Relaxed structures from a DFT study of interstitial Rh in RhSi (Pnma)

They can include metastable forms and reference structures, such as a clean host or a free molecule. Learned potentials proposed many of the starting structures, and made any amorphous part.

A periodic cell (48 Rh and 48 Si atoms), relaxed in r2SCAN:
96
Lattice="0 -9.2694 6.3786 0 9.2694 6.3786 -11.0889 0 -6.3786" pbc="T T T"
Rh -11.078 0.773 -5.087
Si -10.07 -2.317 -2.826
Si -10.07 0.773 -2.826
Si -10.07 3.862 -2.826
Rh -8.328 -3.862 -1.897
Rh -8.328 -0.773 -1.897
Rh -8.328 2.317 -1.897
Rh -5.556 -0.773 -1.292
Rh -5.556 2.317 -1.292
Si -7.297 -5.407 -0.363
Si -7.297 -2.317 -0.363
Si -7.297 0.773 -0.363
Si -1.753 0.772 -0.363
Si -7.297 3.862 -0.363
Si -9.336 -6.952 0.363
Si -9.336 -3.862 0.363
Si -9.336 -0.773 0.363
Si -3.792 -0.773 0.363
Si -9.336 2.317 0.363
Si -3.792 2.317 0.363
Si -9.336 5.407 0.363
Rh -11.078 -5.407 1.292
Rh -5.533 -5.407 1.292
Rh -11.078 -2.317 1.292
Rh -5.533 -2.317 1.292
Rh -11.078 0.773 1.292
Rh -5.533 0.773 1.292
Rh -11.078 3.862 1.292
Rh -5.533 3.862 1.292
Rh -11.078 6.952 1.292
Rh -8.305 -8.497 1.897
Rh -8.305 -5.407 1.897
Rh -8.305 -2.317 1.897
Rh -2.761 -2.317 1.897
Rh -8.305 0.773 1.897
Rh -2.761 0.772 1.897
Rh -8.305 3.862 1.897
Rh -2.761 3.862 1.897
Rh -8.305 6.952 1.897
Si -6.564 -6.952 2.826
Si -6.564 -3.862 2.826
Si -1.019 -3.862 2.826
Si -6.564 -0.773 2.826
Si -1.019 -0.773 2.826
Si -6.564 2.317 2.826
Si -1.019 2.317 2.826
Si -6.564 5.407 2.826
Si -6.564 8.497 2.826
Si -4.525 -8.497 3.553
Si -4.525 -5.407 3.553
Si -10.07 -2.317 3.553
Si -4.525 -2.317 3.553
Si -10.07 0.773 3.553
Si -4.525 0.773 3.553
Si -10.07 3.862 3.553
Si -4.525 3.862 3.553
Si -4.525 6.952 3.553
Rh -2.784 -6.952 4.481
Rh -8.328 -3.862 4.481
Rh -2.784 -3.862 4.481
Rh -8.328 -0.773 4.481
Rh -2.784 -0.773 4.481
Rh -8.328 2.317 4.481
Rh -2.784 2.317 4.481
Rh -2.784 5.407 4.481
Rh -2.784 8.497 4.481
Rh -0.011 -6.952 5.087
Rh -5.556 -3.862 5.087
Rh -0.011 -3.862 5.087
Rh -5.556 -0.773 5.087
Rh -0.011 -0.773 5.087
Rh -5.556 2.317 5.087
Rh -0.011 2.317 5.087
Rh -5.556 5.407 5.087
Rh -0.011 5.407 5.087
Si -1.753 -5.407 6.015
Si -7.297 -2.317 6.015
Si -1.753 -2.317 6.015
Si -7.297 0.773 6.015
Si -1.753 0.773 6.015
Si -1.753 3.862 6.015
Si -1.753 6.952 6.015
Si -3.792 -3.862 6.742
Si -9.336 -0.773 6.742
Si -3.792 -0.773 6.742
Si -3.792 2.317 6.742
Si -3.792 5.407 6.742
Rh -5.533 -2.317 7.67
Rh -5.533 0.772 7.67
Rh -2.761 -2.317 8.276
Rh -2.761 0.772 8.276
Rh -2.761 3.862 8.276
Si -1.019 -3.862 9.204
Si -1.019 -0.773 9.204
Si -1.019 2.317 9.204
Rh -0.011 -0.773 11.465

A periodic cell (49 Rh and 48 Si atoms), relaxed in r2SCAN:
97
Lattice="0 -9.2694 6.3786 0 9.2694 6.3786 -11.0889 0 -6.3786" pbc="T T T"
Rh -11.049 0.709 -5.082
Si -10.056 -2.3 -2.806
Si -10.02 0.806 -2.847
Si -10.072 3.859 -2.846
Rh -8.312 -3.861 -1.891
Rh -8.325 -0.761 -1.904
Rh -8.319 2.336 -1.907
Rh -11.077 -7.06 -1.306
Rh -11.055 -3.861 -1.348
Rh -5.575 -0.792 -1.292
Rh -11.077 -0.662 -1.307
Rh -5.558 2.324 -1.303
Si -7.311 -5.388 -0.359
Si -7.311 -2.334 -0.359
Si -7.289 0.787 -0.382
Si -7.301 3.874 -0.367
Si -1.74 0.709 -0.322
Si -9.288 -6.994 0.339
Si -9.288 -0.728 0.339
Si -9.412 -3.861 0.42
Si -3.822 -0.807 0.356
Si -3.829 2.238 0.356
Si -9.311 2.337 0.356
Si -9.334 5.409 0.362
Rh -11.035 -5.685 1.319
Rh -5.533 -5.386 1.29
Rh -5.533 -2.337 1.29
Rh -11.035 -2.037 1.32
Rh -5.544 0.74 1.278
Rh -11.049 0.838 1.297
Rh -5.554 3.826 1.288
Rh -11.077 3.862 1.292
Rh -11.077 6.955 1.292
Rh -8.285 -8.508 1.892
Rh -8.3 -5.422 1.895
Rh -8.3 -2.3 1.895
Rh -2.758 -2.304 1.9
Rh -2.771 0.678 1.903
Rh -8.285 0.787 1.892
Rh -8.311 3.865 1.9
Rh -8.311 6.952 1.901
Rh -2.788 3.511 2.012
Si -6.555 -6.925 2.824
Si -6.578 -3.861 2.83
Si -1.02 -3.861 2.806
Si -6.555 -0.797 2.824
Si -1.012 -0.788 2.829
Si -6.571 2.312 2.827
Si -6.565 5.409 2.812
Si -6.571 8.505 2.827
Si -1.031 2.19 2.897
Si -4.572 -8.521 3.536
Si -10.071 -2.311 3.532
Si -10.02 0.742 3.532
Si -4.572 0.8 3.536
Si -4.493 -5.385 3.573
Si -4.493 -2.337 3.573
Si -10.056 3.847 3.572
Si -4.529 3.858 3.555
Si -4.529 6.959 3.555
Rh -2.811 -7.091 4.441
Rh -2.763 -3.861 4.429
Rh -2.811 -0.631 4.441
Rh -8.339 -3.861 4.473
Rh -8.319 -0.789 4.472
Rh -8.325 2.309 4.474
Rh -2.8 2.301 4.531
Rh -2.775 5.408 4.456
Rh -2.8 8.517 4.532
Rh -5.565 -3.861 5.1
Rh -5.557 -0.776 5.076
Rh -5.575 2.34 5.086
Rh 0 2.341 5.094
Rh -5.545 5.409 5.073
Rh -0.009 5.409 5.071
Si -1.716 -5.74 5.892
Si -1.716 -1.983 5.89
Si -7.301 -2.326 6.012
Si -7.289 0.761 5.997
Si -1.748 3.876 6.011
Si -1.748 6.941 6.011
Si -1.74 0.839 6.057
Si -9.311 -0.789 6.735
Si -3.829 -0.691 6.735
Si -3.822 2.354 6.735
Si -3.793 5.408 6.745
Si -3.955 -3.861 6.868
Rh -1.71 -3.861 6.998
Rh -5.554 -2.279 7.667
Rh -5.544 0.808 7.657
Rh -2.771 0.87 8.282
Rh -2.758 3.851 8.279
Rh -2.788 -1.964 8.391
Si -1.009 -3.861 9.195
Si -1.012 2.336 9.208
Si -1.031 -0.642 9.276
Rh 0 -0.794 11.472

A periodic cell (49 Rh and 48 Si atoms), relaxed in r2SCAN:
97
Lattice="0 -9.2694 6.3786 0 9.2694 6.3786 -11.0889 0 -6.3786" pbc="T T T"
Rh -11.035 1.051 -5.062
Si -10.071 -2.324 -2.849
Si -10.071 0.775 -2.849
Si -10.02 3.828 -2.849
Rh -8.318 -3.847 -1.91
Rh -8.339 -0.775 -1.909
Rh -8.318 2.298 -1.91
Rh -11.077 -6.845 -1.309
Rh -5.565 -0.775 -1.281
Rh -5.557 2.31 -1.306
Rh -11.077 5.296 -1.309
Si -7.289 -5.396 -0.385
Si -7.3 -2.309 -0.37
Si -7.3 0.76 -0.37
Si -7.289 3.847 -0.385
Si -9.288 -6.911 0.336
Si -9.288 5.362 0.336
Si -9.311 -3.846 0.353
Si -9.333 -0.775 0.359
Si -9.31 2.297 0.353
Si -3.829 2.395 0.354
Si -3.954 -0.775 0.485
Rh -1.709 -0.775 0.617
Rh -5.543 -5.444 1.275
Rh -11.049 -5.344 1.294
Rh -5.553 -2.357 1.285
Rh -11.076 -2.32 1.289
Rh -11.076 0.771 1.289
Rh -5.553 0.807 1.285
Rh -11.049 3.795 1.294
Rh -5.543 3.894 1.275
Rh -11.035 6.669 1.317
Rh -8.3 -8.483 1.892
Rh -8.284 -5.396 1.889
Rh -8.311 -2.319 1.898
Rh -8.311 0.769 1.898
Rh -8.284 3.847 1.889
Rh -2.77 3.956 1.9
Rh -8.3 6.933 1.892
Rh -2.788 -2.672 2.009
Rh -2.787 1.122 2.009
Si -6.555 -6.981 2.821
Si -6.57 -3.872 2.824
Si -6.564 -0.775 2.81
Si -1.008 -0.773 2.814
Si -6.571 2.322 2.823
Si -6.555 5.431 2.821
Si -6.577 8.495 2.827
Si -1.031 -3.994 2.895
Si -1.031 2.444 2.894
Si -4.571 -5.384 3.533
Si -4.571 3.834 3.533
Si -10.019 3.893 3.529
Si -4.493 -8.521 3.57
Si -10.056 -2.336 3.569
Si -4.529 -2.325 3.552
Si -10.056 0.787 3.57
Si -4.529 0.776 3.551
Si -4.493 6.971 3.569
Rh -2.81 -6.814 4.438
Rh -2.81 5.265 4.438
Rh -2.763 8.494 4.427
Rh -8.325 -3.874 4.471
Rh -2.8 -3.883 4.528
Rh -8.312 -0.775 4.484
Rh -2.774 -0.773 4.453
Rh -8.325 2.325 4.471
Rh -2.8 2.333 4.529
Rh -11.056 -0.775 5.028
Rh -5.574 -3.843 5.083
Rh 0.001 -3.842 5.091
Rh -5.545 -0.774 5.07
Rh -0.009 -0.774 5.068
Rh -5.574 2.294 5.083
Rh 0.001 2.293 5.091
Rh -5.557 5.41 5.073
Si -1.716 -8.166 5.888
Si -1.717 6.615 5.891
Si -7.311 -2.302 6.017
Si -1.748 -2.307 6.008
Si -7.311 0.753 6.017
Si -1.747 0.758 6.009
Si -1.739 -5.344 6.054
Si -1.74 3.794 6.054
Si -3.821 -3.829 6.731
Si -3.793 -0.775 6.742
Si -3.821 2.28 6.732
Si -3.829 5.325 6.733
Si -9.412 -0.775 6.796
Rh -5.533 -2.299 7.666
Rh -5.533 0.75 7.665
Rh -2.758 -2.332 8.276
Rh -2.758 0.782 8.276
Rh -2.77 3.764 8.279
Si -1.011 -3.847 9.205
Si -1.02 -0.775 9.182
Si -1.011 2.298 9.205

A periodic cell (49 Rh and 48 Si atoms), relaxed in r2SCAN:
97
Lattice="0 -9.2694 6.3786 0 9.2694 6.3786 -11.0889 0 -6.3786" pbc="T T T"
Rh -11.046 0.977 -5.147
Si -10.035 0.865 -2.892
Si -10.019 -2.317 -2.824
Si -10.045 3.907 -2.828
Rh -8.336 -3.867 -1.91
Rh -8.335 -0.768 -1.91
Rh -8.323 2.336 -1.924
Rh -5.575 2.325 -1.295
Rh -5.566 -0.716 -1.246
Si -7.306 -5.409 -0.376
Si -7.272 -2.317 -0.377
Si -7.306 0.774 -0.376
Si -7.295 3.872 -0.37
Si -1.748 0.825 -0.335
Si -9.301 -6.89 0.327
Si -9.348 -3.824 0.319
Si -9.349 -0.812 0.319
Si -9.301 2.255 0.327
Si -3.82 2.405 0.346
Si -3.773 -0.729 0.43
Si -9.337 5.395 0.375
Rh -11.047 3.655 1.233
Rh -5.536 -5.448 1.285
Rh -11.07 -5.295 1.279
Rh -5.477 -2.317 1.288
Rh -11.071 0.659 1.279
Rh -5.537 0.813 1.284
Rh -5.526 3.924 1.287
Rh -10.997 -2.319 1.371
Rh -8.292 -8.466 1.875
Rh -8.301 -5.36 1.876
Rh -8.244 -2.318 1.892
Rh -8.302 0.725 1.876
Rh -2.766 0.941 1.884
Rh -8.293 3.831 1.875
Rh -2.765 3.975 1.891
Rh -8.333 6.952 1.886
Rh -2.718 -2.318 1.973
Si -0.999 -4.084 2.575
Si -1.001 -0.551 2.574
Si -6.57 -6.976 2.799
Si -6.542 -3.861 2.807
Si -6.543 -0.773 2.807
Si -6.571 2.342 2.798
Si -1.027 2.441 2.829
Si -6.579 5.412 2.85
Si -6.579 8.491 2.85
Si -4.54 -8.506 3.548
Si -4.585 -5.464 3.507
Si -4.586 0.831 3.506
Si -10.036 3.771 3.487
Si -4.54 3.871 3.548
Si -10.022 -2.318 3.581
Si -4.508 -2.316 3.573
Si -10.046 0.728 3.55
Si -4.601 6.952 3.7
Si -1.4 -2.317 4.098
Rh -2.823 -4.133 4.371
Rh -2.823 -0.499 4.366
Rh -2.807 -6.989 4.486
Rh -8.312 -3.858 4.471
Rh -8.312 -0.777 4.471
Rh -8.323 2.298 4.455
Rh -2.806 2.356 4.487
Rh -2.796 5.299 4.578
Rh -2.795 8.605 4.577
Rh -0.021 -4.042 4.957
Rh -0.02 -0.592 4.956
Rh -0.011 -6.981 5.056
Rh -5.548 -3.879 5.072
Rh -5.549 -0.754 5.071
Rh -5.575 2.311 5.083
Rh -0.011 2.347 5.055
Rh -5.567 5.351 5.133
Rh -0.006 5.405 5.116
Si -1.746 -5.412 6.04
Si -7.29 -2.317 6.017
Si -7.295 0.763 6.008
Si -1.746 0.776 6.038
Si -1.748 3.81 6.045
Si -1.781 6.952 6.01
Rh -2.018 -2.311 6.23
Si -3.8 -3.732 6.73
Si -3.804 -0.901 6.73
Si -3.82 2.23 6.725
Si -9.336 -0.761 6.753
Si -3.774 5.364 6.808
Rh -5.57 -2.318 7.702
Rh -5.526 0.711 7.666
Rh -0.011 6.953 7.661
Rh -2.765 0.659 8.27
Rh -2.766 3.695 8.264
Rh -2.807 -2.32 8.675
Si -1.027 2.193 9.208
Si -1.041 -3.812 9.277
Si -1.041 -0.824 9.276
Rh -0.006 -0.77 11.494

A periodic cell (49 Rh and 48 Si atoms), relaxed in r2SCAN:
97
Lattice="0 -9.2694 6.3786 0 9.2694 6.3786 -11.0889 0 -6.3786" pbc="T T T"
Rh -11.05 0.787 -5.113
Si -10.045 -2.315 -2.88
Si -10.054 0.757 -2.828
Si -10.082 3.872 -2.837
Rh -8.292 -3.854 -1.915
Rh -8.332 -0.733 -1.905
Rh -8.323 2.373 -1.906
Rh -11.055 -3.854 -1.353
Rh -5.578 -0.558 -1.263
Rh -5.554 2.438 -1.309
Si -7.288 -5.41 -0.405
Si -7.288 -2.297 -0.405
Si -7.324 0.843 -0.357
Si -1.715 0.868 -0.376
Si -7.276 3.91 -0.349
Si -9.329 -6.934 0.34
Si -9.335 -3.854 0.332
Si -9.329 -0.773 0.34
Si -3.788 -0.712 0.304
Si -9.318 2.325 0.346
Si -3.79 2.321 0.309
Si -9.352 5.416 0.347
Rh -5.529 -5.401 1.233
Rh -5.529 -2.307 1.233
Rh -11.058 3.815 1.216
Rh -11.057 7.016 1.216
Rh -11.076 -5.417 1.277
Rh -11.076 -2.291 1.277
Rh -11.05 0.775 1.265
Rh -5.525 0.751 1.294
Rh -5.515 3.69 1.393
Rh -2.74 -2.201 1.772
Rh -8.301 -8.47 1.894
Rh -8.312 -5.395 1.878
Rh -8.313 -2.313 1.877
Rh -2.729 0.742 1.862
Rh -8.301 0.762 1.894
Rh -8.289 3.866 1.88
Rh -8.289 6.965 1.88
Rh -2.713 3.598 1.98
Si -4.136 5.416 2.249
Si -0.934 -3.854 2.649
Si -6.579 -6.899 2.799
Si -6.602 -3.854 2.768
Si -6.579 -0.809 2.798
Si -0.996 -0.773 2.801
Si -0.95 2.268 2.842
Si -6.605 5.416 2.795
Si -6.589 2.234 2.862
Si -6.589 8.597 2.861
Si -4.508 -8.364 3.519
Si -4.495 -5.348 3.451
Si -4.495 -2.359 3.451
Si -10.082 -2.31 3.542
Si -4.508 0.657 3.519
Si -10.045 3.877 3.499
Si -10.054 0.805 3.55
Si -4.535 3.65 3.774
Si -4.535 7.181 3.774
Rh -2.728 -3.853 4.052
Rh -2.818 5.416 4.375
Rh -2.77 -6.831 4.457
Rh -8.381 -3.854 4.457
Rh -2.77 -0.876 4.457
Rh -8.323 -0.812 4.472
Rh -2.77 2.158 4.464
Rh -8.332 2.295 4.473
Rh -2.77 8.673 4.464
Rh -5.627 -3.854 4.978
Rh -0.009 -6.882 5.061
Rh -5.554 -0.876 5.069
Rh -0.009 -0.826 5.061
Rh -5.578 2.12 5.116
Rh 0.001 2.285 5.064
Rh -5.525 5.415 5.067
Rh -0.059 5.415 5.061
Si -1.762 3.827 5.919
Si -1.762 7.004 5.919
Si -1.733 -5.27 5.997
Si -1.733 -2.437 5.997
Si -7.276 -2.348 6.029
Si -7.324 0.719 6.022
Si -1.715 0.694 6.003
Rh -3.515 -3.854 6.497
Si -9.318 -0.763 6.725
Si -3.79 -0.759 6.688
Si -3.788 2.273 6.683
Si -3.755 5.416 6.717
Rh -5.525 0.81 7.672
Rh -5.515 -2.129 7.771
Rh -2.729 0.819 8.24
Rh -2.74 3.763 8.15
Rh -2.713 -2.037 8.358
Si -1.027 -3.854 9.154
Si -0.95 -0.706 9.221
Si -0.996 2.335 9.18
Rh 0.001 -0.724 11.443
